Relaxed structures from a DFT study of these cases:
- the reaction Hf(NMe2)4 → Hf(NMe2)3* + NMe2* (Hf(NMe2)4 = tetrakis(dimethylamido)hafnium) at a full inhibitor layer of aniline (bound by aniline → C6H6N* + ½ H2; 2.0 per nm²), less one molecule per cell, on bare Co(0001)
- tetrakis(dimethylamido)hafnium adsorbed on a full inhibitor layer of aniline (bound by aniline → C6H6N* + ½ H2; 2.0 per nm²), less one molecule per cell, on bare Co(0001)
- the reaction [C6H5N]H* + Hf(NMe2)4 → [C6H5N]Hf(NMe2)3* + HNMe2 (Hf(NMe2)4 = tetrakis(dimethylamido)hafnium) at a full inhibitor layer of aniline (bound by aniline → C6H6N* + ½ H2; 2.0 per nm²), less one molecule per cell, on bare Co(0001)
- the reaction Hf(NMe2)4 → C8H23HfN4* + H* (by C-H scission; Hf(NMe2)4 = tetrakis(dimethylamido)hafnium) at a full inhibitor layer of aniline (bound by aniline → C6H6N* + ½ H2; 2.0 per nm²), less one molecule per cell, on bare Co(0001)
- the reaction [C6H5N]H* + Hf(NMe2)4 → [C6H5N]Hf(NMe2)3* + HNMe2 (Hf(NMe2)4 = tetrakis(dimethylamido)hafnium) at a full inhibitor layer of aniline (bound by aniline → C6H6N* + ½ H2; 2.0 per nm²) on bare Co(0001)
- the reaction Hf(NMe2)4 → C8H23HfN4* + H* (by C-H scission; Hf(NMe2)4 = tetrakis(dimethylamido)hafnium) at a full inhibitor layer of aniline (bound by aniline → C6H6N* + ½ H2; 2.0 per nm²) on bare Co(0001)
- tetrakis(dimethylamido)hafnium adsorbed on a full inhibitor layer of aniline (bound by aniline → C6H6N* + ½ H2; 2.0 per nm²) on bare Co(0001)
- the reaction Hf(NMe2)4 → Hf(NMe2)3* + NMe2* (Hf(NMe2)4 = tetrakis(dimethylamido)hafnium) at a full inhibitor layer of aniline (bound by aniline → C6H6N* + ½ H2; 2.0 per nm²) on bare Co(0001)

They can include metastable forms and reference structures, such as a clean host or a free molecule. Learned potentials proposed many of the starting structures, and made any amorphous part.

A slab (C18Co112H18N3, net moment 199.5 μB), relaxed in r2SCAN+rVV10 with the first 56 atoms held:
151
Lattice="13.0347 0 0 -6.5174 11.2884 0 0 0 22.5" pbc="T T F"
Co 3.724 0.537 6
Co 10.242 0.537 6
Co -0.466 1.344 6
Co 6.052 1.344 6
Co 1.862 2.15 6
Co 8.38 2.15 6
Co 4.19 2.957 6
Co 10.707 2.957 6
Co 0 3.763 6
Co 6.517 3.763 6
Co 2.328 4.569 6
Co 8.845 4.569 6
Co -1.862 5.375 6
Co 4.655 5.375 6
Co 0.465 6.182 6
Co 6.983 6.182 6
Co -3.724 6.988 6
Co 2.793 6.988 6
Co -1.397 7.794 6
Co 5.121 7.794 6
Co 0.931 8.601 6
Co 7.448 8.601 6
Co -3.259 9.407 6
Co 3.259 9.407 6
Co -0.931 10.213 6
Co 5.586 10.213 6
Co -5.121 11.02 6
Co 1.397 11.02 6
Co 5.121 0.269 8.001
Co 11.638 0.269 8.001
Co 0.931 1.075 8.001
Co 7.448 1.075 8.001
Co 3.259 1.881 8.001
Co 9.776 1.881 8.001
Co -0.931 2.688 8.001
Co 5.586 2.688 8.001
Co 1.397 3.494 8.001
Co 7.914 3.494 8.001
Co 3.724 4.3 8.001
Co 10.242 4.3 8.001
Co -0.465 5.107 8.001
Co 6.052 5.107 8.001
Co 1.862 5.913 8.001
Co 8.38 5.913 8.001
Co -2.328 6.719 8.001
Co 4.19 6.719 8.001
Co 0 7.526 8.001
Co 6.517 7.526 8.001
Co -4.19 8.332 8.001
Co 2.328 8.332 8.001
Co -1.862 9.138 8.001
Co 4.655 9.138 8.001
Co 0.466 9.945 8.001
Co 6.983 9.945 8.001
Co -3.724 10.751 8.001
Co 2.793 10.751 8.001
Co 10.229 0.564 10.048
Co -0.469 1.362 10.04
Co 1.869 2.143 10.042
Co 0.009 3.763 10.026
Co 2.326 4.589 10.042
Co -1.863 5.357 10.039
Co 4.667 5.395 10.049
Co 7.003 6.194 10.037
Co -3.724 7.028 10.049
Co -1.357 7.8 10.039
Co 3.255 9.411 10.003
Co 5.61 10.212 10.049
Co 3.733 0.535 10.05
Co 6.035 1.365 10.107
Co 8.404 2.139 10.086
Co 4.213 2.962 10.055
Co 10.683 2.974 10.116
Co 6.523 3.746 10.055
Co 8.87 4.569 10.056
Co 0.493 6.211 10.067
Co 2.825 6.992 10.108
Co 5.133 7.784 10.053
Co 0.919 8.603 10.125
Co 7.474 8.632 10.109
Co -3.258 9.418 10.071
Co -0.914 10.239 10.094
Co -5.134 11.015 10.089
Co 1.362 11.02 10.061
Co 11.609 0.272 11.917
Co 1.409 3.495 11.94
Co 3.742 4.266 11.925
Co -0.426 5.087 11.919
Co 6.071 5.122 11.924
Co 8.403 5.945 11.947
Co -2.304 6.708 11.895
Co -1.831 9.099 11.939
Co 4.628 9.135 11.905
Co 2.761 10.764 11.91
Co 0.892 1.122 11.992
Co 7.402 1.103 12.015
Co 3.25 1.937 11.963
Co -0.916 2.694 11.971
Co 7.915 3.56 11.955
Co 6.507 7.544 11.981
Co 2.37 8.381 11.973
Co -3.744 10.786 12
Co 5.096 0.249 12.071
Co 9.815 1.857 12.147
Co 5.609 2.709 12.144
Co 10.282 4.371 12.128
Co 1.937 5.89 12.064
Co 4.26 6.67 12.131
Co -4.153 8.312 12.12
Co 0.465 9.948 12.144
Co -0.04 7.449 12.153
Co 6.892 9.974 12.154
N 3.85 0.426 13.722
N 6.657 1.932 13.72
N 3.134 6.349 13.737
C 7.889 2.589 13.922
C 2.137 7.308 13.932
C 7.895 4.017 13.969
C 9.152 4.722 14.043
C 2.498 8.688 14.017
C -3.377 9.407 13.964
C -3.697 10.811 13.976
C -5.09 11.188 13.986
H 3.608 1.366 14.056
C 9.141 1.884 14.141
C 0.749 6.92 14.109
C 7.26 8.827 14.134
C 1.461 9.683 14.134
H 1.186 0.952 14.173
C 10.362 2.596 14.212
C 10.381 4.031 14.187
C -0.254 7.912 14.225
C -4.394 8.423 14.152
H -2.362 9.154 14.235
C 0.1 9.311 14.21
C 6.92 10.206 14.196
H 6.981 4.523 14.267
H 3.042 5.524 14.32
H 9.119 5.766 14.328
H 3.508 8.922 14.337
H 6.407 1.235 14.416
H 0.547 5.904 14.433
H 6.507 8.091 14.413
H 9.114 0.871 14.515
H 1.736 10.658 14.506
H 11.25 2.079 14.561
H -1.782 4.55 14.566
H -4.137 7.492 14.636
H -1.216 7.614 14.626
H -0.608 10.036 14.595
H 5.944 10.514 14.552

A slab (C18Co112H18N3, net moment 199 μB), relaxed in r2SCAN+rVV10 with the first 56 atoms held:
151
Lattice="13.0347 0 0 -6.5174 11.2884 0 0 0 22.5" pbc="T T F"
Co 3.724 0.537 6
Co 10.242 0.537 6
Co -0.466 1.344 6
Co 6.052 1.344 6
Co 1.862 2.15 6
Co 8.38 2.15 6
Co 4.19 2.957 6
Co 10.707 2.957 6
Co 0 3.763 6
Co 6.517 3.763 6
Co 2.328 4.569 6
Co 8.845 4.569 6
Co -1.862 5.375 6
Co 4.655 5.375 6
Co 0.465 6.182 6
Co 6.983 6.182 6
Co -3.724 6.988 6
Co 2.793 6.988 6
Co -1.397 7.794 6
Co 5.121 7.794 6
Co 0.931 8.601 6
Co 7.448 8.601 6
Co -3.259 9.407 6
Co 3.259 9.407 6
Co -0.931 10.213 6
Co 5.586 10.213 6
Co -5.121 11.02 6
Co 1.397 11.02 6
Co 5.121 0.269 8.001
Co 11.638 0.269 8.001
Co 0.931 1.075 8.001
Co 7.448 1.075 8.001
Co 3.259 1.881 8.001
Co 9.776 1.881 8.001
Co -0.931 2.688 8.001
Co 5.586 2.688 8.001
Co 1.397 3.494 8.001
Co 7.914 3.494 8.001
Co 3.724 4.3 8.001
Co 10.242 4.3 8.001
Co -0.465 5.107 8.001
Co 6.052 5.107 8.001
Co 1.862 5.913 8.001
Co 8.38 5.913 8.001
Co -2.328 6.719 8.001
Co 4.19 6.719 8.001
Co 0 7.526 8.001
Co 6.517 7.526 8.001
Co -4.19 8.332 8.001
Co 2.328 8.332 8.001
Co -1.862 9.138 8.001
Co 4.655 9.138 8.001
Co 0.466 9.945 8.001
Co 6.983 9.945 8.001
Co -3.724 10.751 8.001
Co 2.793 10.751 8.001
Co 10.262 0.533 10.037
Co 10.716 2.959 10.033
Co 2.788 7.002 10.013
Co -1.38 7.804 10.05
Co 5.125 7.798 10.03
Co -3.258 9.401 10.003
Co 3.256 9.409 10.046
Co 1.414 11.036 10.033
Co 3.735 0.54 10.071
Co -0.441 1.349 10.059
Co 6.05 1.347 10.07
Co 1.853 2.139 10.091
Co 8.385 2.176 10.057
Co 4.19 2.972 10.066
Co 0.023 3.803 10.07
Co 6.547 3.785 10.112
Co 2.346 4.584 10.072
Co 8.838 4.578 10.091
Co -1.849 5.362 10.068
Co 4.681 5.367 10.064
Co 0.429 6.199 10.119
Co 6.997 6.17 10.062
Co -3.727 6.977 10.06
Co 0.919 8.606 10.063
Co 7.443 8.608 10.066
Co -0.93 10.244 10.051
Co 5.605 10.212 10.067
Co -5.144 11.022 10.109
Co 9.829 1.841 11.935
Co -0.902 2.702 11.927
Co 1.867 5.988 11.939
Co -2.304 6.714 11.933
Co 4.156 6.745 11.908
Co 6.487 7.498 11.95
Co -4.181 8.347 11.946
Co -1.855 9.167 11.919
Co 0.464 10.008 11.944
Co -3.714 10.702 11.932
Co 11.66 0.259 11.971
Co 7.486 1.069 11.958
Co 3.326 1.876 12.003
Co 5.626 2.712 11.962
Co 1.459 3.479 12.02
Co 10.247 4.255 11.977
Co 2.297 8.359 11.985
Co 4.632 9.136 11.952
Co 2.809 10.747 11.97
Co 5.173 0.293 12.12
Co 0.911 1.073 12.14
Co 7.962 3.419 12.111
Co 3.736 4.295 12.082
Co 5.998 5.137 12.086
Co 8.396 5.922 12.059
Co -0.026 7.63 12.137
Co 6.946 9.863 12.129
Co -0.498 5.089 12.158
N 4.038 0.922 13.629
N 2.554 4.161 13.682
C 2.843 0.231 13.893
C 1.613 5.183 13.904
C -3.679 10.088 13.934
C 8.669 4.276 14.02
C 6.972 6.051 13.976
C 2.042 6.547 13.957
C 1.596 0.939 14.138
C 0.218 4.858 14.142
C 5.937 5.069 14.14
C 8.359 5.686 14.068
C 1.052 7.6 14.077
C -4.937 9.384 14.057
C 0.376 0.231 14.227
C 7.647 3.275 14.155
C -0.739 5.893 14.225
H 6.686 7.08 14.202
C -0.327 7.276 14.187
H -2.757 9.589 14.226
C 6.874 10.086 14.208
H 9.691 3.979 14.263
H 3.065 6.751 14.265
H 4.487 1.502 14.36
H 2.556 3.429 14.385
H 8.144 8.35 14.379
H 1.383 8.576 14.42
H 1.64 1.941 14.539
H 7.939 2.299 14.53
C 6.288 3.699 14.502
H -0.021 3.863 14.505
H 4.978 5.42 14.508
H 9.072 6.37 14.514
H 12.525 0.748 14.581
H -1.723 5.668 14.62
H -1.004 8.022 14.585
H 6 9.572 14.588
N 5.474 2.889 15.119
H 4.612 3.401 15.315

A slab (C26Co112H42HfN7, net moment 199.9 μB), relaxed in r2SCAN+rVV10 with the first 56 atoms held:
188
Lattice="13.0347 0 0 -6.5174 11.2884 0 0 0 30" pbc="T T F"
Co 3.724 0.537 6
Co 10.242 0.537 6
Co -0.466 1.344 6
Co 6.052 1.344 6
Co 1.862 2.15 6
Co 8.38 2.15 6
Co 4.19 2.957 6
Co 10.707 2.957 6
Co 0 3.763 6
Co 6.517 3.763 6
Co 2.328 4.569 6
Co 8.845 4.569 6
Co -1.862 5.375 6
Co 4.655 5.375 6
Co 0.465 6.182 6
Co 6.983 6.182 6
Co -3.724 6.988 6
Co 2.793 6.988 6
Co -1.397 7.794 6
Co 5.121 7.794 6
Co 0.931 8.601 6
Co 7.448 8.601 6
Co -3.259 9.407 6
Co 3.259 9.407 6
Co -0.931 10.213 6
Co 5.586 10.213 6
Co -5.121 11.02 6
Co 1.397 11.02 6
Co 5.121 0.269 8.001
Co 11.638 0.269 8.001
Co 0.931 1.075 8.001
Co 7.448 1.075 8.001
Co 3.259 1.881 8.001
Co 9.776 1.881 8.001
Co -0.931 2.688 8.001
Co 5.586 2.688 8.001
Co 1.397 3.494 8.001
Co 7.914 3.494 8.001
Co 3.724 4.3 8.001
Co 10.242 4.3 8.001
Co -0.465 5.107 8.001
Co 6.052 5.107 8.001
Co 1.862 5.913 8.001
Co 8.38 5.913 8.001
Co -2.328 6.719 8.001
Co 4.19 6.719 8.001
Co 0 7.526 8.001
Co 6.517 7.526 8.001
Co -4.19 8.332 8.001
Co 2.328 8.332 8.001
Co -1.862 9.138 8.001
Co 4.655 9.138 8.001
Co 0.466 9.945 8.001
Co 6.983 9.945 8.001
Co -3.724 10.751 8.001
Co 2.793 10.751 8.001
Co 10.258 0.546 10.041
Co 10.698 2.965 10.039
Co -1.855 5.371 10.035
Co -3.742 6.986 10.05
Co 2.798 7.015 10.05
Co -1.369 7.804 10.033
Co 5.127 7.786 10.028
Co 7.434 8.617 10.048
Co -3.261 9.41 10.015
Co 5.599 10.221 10.048
Co 3.735 0.517 10.053
Co 6.058 1.328 10.118
Co -0.45 1.358 10.059
Co 1.85 2.146 10.084
Co 8.359 2.14 10.076
Co 4.187 2.955 10.054
Co 0.026 3.783 10.056
Co 6.509 3.78 10.075
Co 2.334 4.577 10.062
Co 8.841 4.586 10.064
Co 4.672 5.364 10.093
Co 0.456 6.214 10.056
Co 7.009 6.154 10.096
Co 0.944 8.586 10.095
Co 3.241 9.408 10.053
Co -0.923 10.237 10.062
Co -5.144 11.031 10.123
Co 1.399 11.038 10.067
Co 3.293 1.845 11.933
Co -0.93 2.725 11.935
Co 1.857 5.955 11.922
Co -2.317 6.751 11.9
Co 6.495 7.492 11.938
Co -4.192 8.356 11.932
Co -1.865 9.136 11.908
Co 4.647 9.157 11.911
Co 11.667 0.275 11.956
Co 9.818 1.874 11.98
Co 5.623 2.672 11.987
Co 7.991 3.503 11.953
Co 10.289 4.324 11.98
Co -0.472 5.097 11.976
Co 4.2 6.739 11.961
Co 0.459 9.956 11.966
Co -3.749 10.694 11.987
Co 2.802 10.779 11.979
Co 5.115 0.225 12.15
Co 0.89 1.108 12.134
Co 1.425 3.47 12.077
Co 3.736 4.26 12.056
Co 6.041 5.128 12.14
Co 8.458 5.964 12.135
Co -0.047 7.546 12.137
Co 2.361 8.392 12.125
Co 6.927 9.868 12.12
Co 7.431 1.07 12.21
H 8.951 0.762 13.019
N 2.438 4.359 13.636
N 6.492 2.116 13.712
N 3.94 0.73 13.753
C 7.036 3.396 13.93
C 1.97 5.678 13.89
C 0.56 5.971 13.913
C 2.872 6.802 13.897
C 2.673 0.197 13.968
C 8.453 3.544 13.976
C 9.038 4.857 14.042
C -4.012 10.067 14.02
C 1.524 1.065 14.135
H 3.977 1.71 14.051
H -0.116 5.123 14.09
H 3.933 6.582 14.073
C -5.352 9.523 14.113
C 6.552 10.377 14.149
C 0.221 0.517 14.17
H 9.047 2.674 14.225
C 6.194 4.555 14.157
C 6.789 5.841 14.226
C 8.217 6.004 14.202
C 0.072 7.3 14.168
C 2.408 8.14 14.157
C 1 8.386 14.159
H 10.093 4.933 14.303
H -3.166 9.464 14.339
H -0.597 1.142 14.503
H 5.924 1.75 14.469
H 1.687 2.073 14.496
H 2.671 3.829 14.475
H 5.176 4.396 14.499
H 7.563 8.511 14.473
H 0.642 9.37 14.455
H 5.609 9.971 14.5
H 6.186 6.68 14.565
H 8.661 6.914 14.584
H -0.921 7.439 14.577
H 3.088 8.873 14.574
H 10.403 0.049 14.935
H 10.907 2.578 15.357
H 2.102 10.985 15.354
C 9.505 0.305 15.487
H -1.098 11.202 15.614
H 4.352 2.232 16.064
N 9.467 1.357 16.312
C 10.677 2.172 16.353
H 7.622 4.158 16.435
H 11.539 1.581 16.683
C -0.756 11.275 16.656
H 0.162 10.677 16.75
H 10.544 3.01 17.04
N 6.005 1.363 17.066
C 4.811 2.177 17.063
H 8.752 5.238 17.25
H -1.514 10.796 17.294
H 5.043 3.195 17.381
C 7.857 4.618 17.405
Hf 7.885 1.741 17.694
H 4.045 1.771 17.74
H 7.02 5.288 17.651
N 8.064 3.605 18.425
N 8.225 0.489 19.234
H 10.228 1.143 19.191
H -0.18 10.923 19.528
H 3.513 10.717 19.573
C 9.59 0.425 19.72
C 8.386 4.161 19.717
H 9.307 4.762 19.68
H 1.175 9.807 19.786
C 0.837 10.846 19.915
H 7.585 4.819 20.082
H 8.527 3.363 20.447
H 9.651 0.662 20.792
H 0.803 11.046 20.995

A slab (C26Co112H42HfN7, net moment 199.1 μB), relaxed in r2SCAN+rVV10 with the first 56 atoms held:
188
Lattice="13.0347 0 0 -6.5174 11.2884 0 0 0 30" pbc="T T F"
Co 3.724 0.537 6
Co 10.242 0.537 6
Co -0.466 1.344 6
Co 6.052 1.344 6
Co 1.862 2.15 6
Co 8.38 2.15 6
Co 4.19 2.957 6
Co 10.707 2.957 6
Co 0 3.763 6
Co 6.517 3.763 6
Co 2.328 4.569 6
Co 8.845 4.569 6
Co -1.862 5.375 6
Co 4.655 5.375 6
Co 0.465 6.182 6
Co 6.983 6.182 6
Co -3.724 6.988 6
Co 2.793 6.988 6
Co -1.397 7.794 6
Co 5.121 7.794 6
Co 0.931 8.601 6
Co 7.448 8.601 6
Co -3.259 9.407 6
Co 3.259 9.407 6
Co -0.931 10.213 6
Co 5.586 10.213 6
Co -5.121 11.02 6
Co 1.397 11.02 6
Co 5.121 0.269 8.001
Co 11.638 0.269 8.001
Co 0.931 1.075 8.001
Co 7.448 1.075 8.001
Co 3.259 1.881 8.001
Co 9.776 1.881 8.001
Co -0.931 2.688 8.001
Co 5.586 2.688 8.001
Co 1.397 3.494 8.001
Co 7.914 3.494 8.001
Co 3.724 4.3 8.001
Co 10.242 4.3 8.001
Co -0.465 5.107 8.001
Co 6.052 5.107 8.001
Co 1.862 5.913 8.001
Co 8.38 5.913 8.001
Co -2.328 6.719 8.001
Co 4.19 6.719 8.001
Co 0 7.526 8.001
Co 6.517 7.526 8.001
Co -4.19 8.332 8.001
Co 2.328 8.332 8.001
Co -1.862 9.138 8.001
Co 4.655 9.138 8.001
Co 0.466 9.945 8.001
Co 6.983 9.945 8.001
Co -3.724 10.751 8.001
Co 2.793 10.751 8.001
Co -0.448 1.346 10.049
Co 4.17 2.957 10.031
Co 10.704 2.971 10.044
Co 0.033 3.779 10.045
Co 6.529 3.763 10.022
Co 7.001 6.175 10.045
Co -3.737 6.989 10.039
Co 5.115 7.795 10.024
Co 7.434 8.622 10.045
Co -3.253 9.403 10.001
Co 3.747 0.524 10.058
Co 10.25 0.546 10.054
Co 6.082 1.312 10.092
Co 1.857 2.132 10.085
Co 8.367 2.141 10.115
Co 2.336 4.576 10.065
Co 8.854 4.578 10.123
Co -1.865 5.357 10.062
Co 4.659 5.372 10.066
Co 0.457 6.213 10.059
Co 2.799 7.021 10.059
Co -1.378 7.786 10.06
Co 0.946 8.586 10.109
Co 3.237 9.413 10.069
Co -0.922 10.216 10.06
Co 5.596 10.219 10.055
Co -5.143 11.024 10.105
Co 1.401 11.041 10.075
Co -0.873 2.707 11.908
Co 5.588 2.704 11.866
Co 1.863 5.948 11.932
Co -2.365 6.724 11.93
Co 6.484 7.504 11.911
Co -4.213 8.376 11.92
Co -1.868 9.159 11.919
Co 4.65 9.161 11.93
Co -3.718 10.707 11.934
Co 11.642 0.283 11.96
Co 3.328 1.853 11.977
Co 9.846 1.925 11.985
Co 7.876 3.508 12.032
Co 3.745 4.271 12.047
Co -0.46 5.093 11.961
Co 6.062 5.094 11.977
Co 4.226 6.723 11.977
Co 0.448 9.967 11.999
Co 2.822 10.794 12.001
Co 5.161 0.307 12.133
Co 0.906 1.078 12.13
Co 1.449 3.453 12.061
Co 10.278 4.294 12.101
Co 8.375 5.998 12.082
Co -0.058 7.557 12.141
Co 2.364 8.368 12.142
Co 6.939 9.873 12.127
Co 7.468 1.099 12.269
H 1.432 10.921 13.035
N 2.475 4.273 13.631
N 4.039 0.983 13.683
C 2.828 0.295 13.896
C 2.004 5.586 13.887
C 0.592 5.861 13.889
C 2.893 6.717 13.911
C -3.702 10.152 13.937
C 9.407 3.381 13.977
C 7.156 4.387 13.972
H -0.058 4.993 14.049
C -4.97 9.458 14.041
C 1.597 1.024 14.13
C 7.971 3.212 14.072
C 10.017 4.676 14.106
C 7.754 5.708 14.061
C 9.169 5.846 14.1
H 3.958 6.509 14.085
C 0.371 0.33 14.197
H 10.001 2.507 14.234
C 0.081 7.177 14.167
C 2.405 8.041 14.181
C 0.997 8.266 14.203
H -2.789 9.635 14.224
C 6.851 10.181 14.182
H 6.118 4.292 14.293
H 4.247 1.683 14.392
H 6.434 2.016 14.392
N 7.455 1.95 14.405
H 7.124 6.512 14.43
H 8.081 8.421 14.36
H 12.521 0.868 14.51
H 1.654 2.052 14.468
H 2.809 3.771 14.451
H -3.443 6.776 14.469
H 0.633 9.231 14.531
H -2.048 4.749 14.587
H -0.912 7.292 14.586
H 3.08 8.771 14.608
H 5.979 9.664 14.566
H 2.416 10.948 14.738
H -0.493 10.913 15.034
H 4.238 10.71 15.08
C 3.322 11.277 15.238
N 9.797 1.014 16.015
H -1.986 10.818 15.957
H 11.399 2.36 16.119
C -0.894 10.879 16.051
H -0.561 9.946 16.54
H 11.809 0.7 16.606
C 11.032 1.467 16.64
Hf 7.777 1.778 16.7
H 6.131 5.26 16.705
H 8.619 5.392 16.692
N 6.015 0.763 16.799
N 7.458 3.699 17.208
H 5.365 3.755 17.243
H 9.546 3.98 17.206
C 6.22 4.415 17.406
C 8.621 4.543 17.388
H 10.828 1.733 17.677
H 1.887 10.412 17.781
H 4.239 0.888 17.932
C 5.327 0.818 18.077
H 6.145 4.827 18.424
H 8.682 4.942 18.412
N 8.495 1.092 18.523
C 2.258 10.969 18.65
H 5.643 1.688 18.659
H 3.339 10.756 18.737
H -0.991 11.213 18.691
H 1.775 10.536 19.539
H 8.621 2.867 19.622
C 8.867 1.809 19.717
H 9.947 1.729 19.939
H 8.341 1.419 20.603

A slab (C18Co112H18N3, net moment 199.4 μB), relaxed in r2SCAN+rVV10 with the first 56 atoms held:
151
Lattice="13.0347 0 0 -6.5174 11.2884 0 0 0 22.5" pbc="T T F"
Co 3.724 0.537 6
Co 10.242 0.537 6
Co -0.466 1.344 6
Co 6.052 1.344 6
Co 1.862 2.15 6
Co 8.38 2.15 6
Co 4.19 2.957 6
Co 10.707 2.957 6
Co 0 3.763 6
Co 6.517 3.763 6
Co 2.328 4.569 6
Co 8.845 4.569 6
Co -1.862 5.375 6
Co 4.655 5.375 6
Co 0.465 6.182 6
Co 6.983 6.182 6
Co -3.724 6.988 6
Co 2.793 6.988 6
Co -1.397 7.794 6
Co 5.121 7.794 6
Co 0.931 8.601 6
Co 7.448 8.601 6
Co -3.259 9.407 6
Co 3.259 9.407 6
Co -0.931 10.213 6
Co 5.586 10.213 6
Co -5.121 11.02 6
Co 1.397 11.02 6
Co 5.121 0.269 8.001
Co 11.638 0.269 8.001
Co 0.931 1.075 8.001
Co 7.448 1.075 8.001
Co 3.259 1.881 8.001
Co 9.776 1.881 8.001
Co -0.931 2.688 8.001
Co 5.586 2.688 8.001
Co 1.397 3.494 8.001
Co 7.914 3.494 8.001
Co 3.724 4.3 8.001
Co 10.242 4.3 8.001
Co -0.465 5.107 8.001
Co 6.052 5.107 8.001
Co 1.862 5.913 8.001
Co 8.38 5.913 8.001
Co -2.328 6.719 8.001
Co 4.19 6.719 8.001
Co 0 7.526 8.001
Co 6.517 7.526 8.001
Co -4.19 8.332 8.001
Co 2.328 8.332 8.001
Co -1.862 9.138 8.001
Co 4.655 9.138 8.001
Co 0.466 9.945 8.001
Co 6.983 9.945 8.001
Co -3.724 10.751 8.001
Co 2.793 10.751 8.001
Co 10.262 0.557 10.032
Co -0.443 1.354 10.05
Co 4.173 2.96 10.046
Co 10.706 2.975 10.048
Co 0.038 3.788 10.049
Co 6.521 3.764 10.019
Co 5.122 7.794 10.025
Co -3.261 9.404 10.008
Co 3.243 9.413 10.049
Co 5.601 10.219 10.047
Co 3.735 0.525 10.065
Co 6.066 1.31 10.088
Co 1.86 2.145 10.099
Co 8.372 2.136 10.093
Co 2.339 4.58 10.064
Co 8.852 4.584 10.128
Co -1.866 5.361 10.06
Co 4.657 5.379 10.067
Co 0.461 6.217 10.053
Co 7.008 6.177 10.053
Co -3.743 6.988 10.059
Co 2.803 7.027 10.056
Co -1.381 7.788 10.059
Co 0.942 8.589 10.098
Co 7.437 8.628 10.052
Co -0.934 10.224 10.055
Co -5.145 11.035 10.116
Co 1.397 11.039 10.063
Co 11.664 0.277 11.947
Co -0.868 2.714 11.906
Co 5.594 2.691 11.884
Co 1.869 5.969 11.919
Co -2.371 6.723 11.939
Co 6.496 7.506 11.919
Co -4.215 8.363 11.939
Co -1.874 9.147 11.921
Co 4.663 9.164 11.921
Co 2.819 10.789 11.929
Co 3.328 1.846 11.99
Co 9.845 1.901 11.982
Co 7.887 3.502 11.997
Co -0.463 5.109 11.957
Co 6.056 5.103 11.963
Co 4.233 6.74 11.981
Co 0.456 9.971 11.964
Co -3.727 10.697 11.95
Co 5.147 0.278 12.146
Co 0.903 1.101 12.149
Co 1.445 3.478 12.086
Co 3.754 4.285 12.058
Co 10.292 4.282 12.088
Co -0.056 7.549 12.128
Co 2.369 8.399 12.131
Co 6.944 9.878 12.138
Co 7.458 1.046 12.198
Co 8.368 5.974 12.153
N 2.438 4.392 13.629
N 4.055 0.961 13.732
C 2.816 0.331 13.926
N 7.281 1.986 13.893
C 9.385 3.205 13.888
C 1.992 5.718 13.888
C 0.585 6.017 13.902
C 2.903 6.836 13.911
C 7.941 3.196 14.007
C -3.757 10.192 13.974
C 1.604 1.099 14.146
H 9.871 2.246 14.116
C 10.129 4.413 14.122
C 7.27 4.455 14.065
H -0.081 5.17 14.09
H 3.964 6.612 14.089
C -5.045 9.536 14.077
C 0.356 0.442 14.225
C 8.001 5.681 14.225
C 9.415 5.661 14.193
C 0.101 7.349 14.154
C 2.439 8.173 14.168
C 1.037 8.431 14.155
C 6.795 10.293 14.196
H 4.187 1.771 14.334
H 6.353 2.023 14.308
H 6.198 4.461 14.271
H -2.861 9.663 14.287
H 2.832 3.918 14.439
H 7.981 8.502 14.402
H 1.694 2.122 14.49
H -3.08 6.545 14.519
H 0.689 9.416 14.461
H -0.506 0.994 14.582
H -1.923 4.342 14.571
H 7.473 6.548 14.599
H -0.88 7.491 14.591
H 3.121 8.914 14.564
H 5.9 9.816 14.576
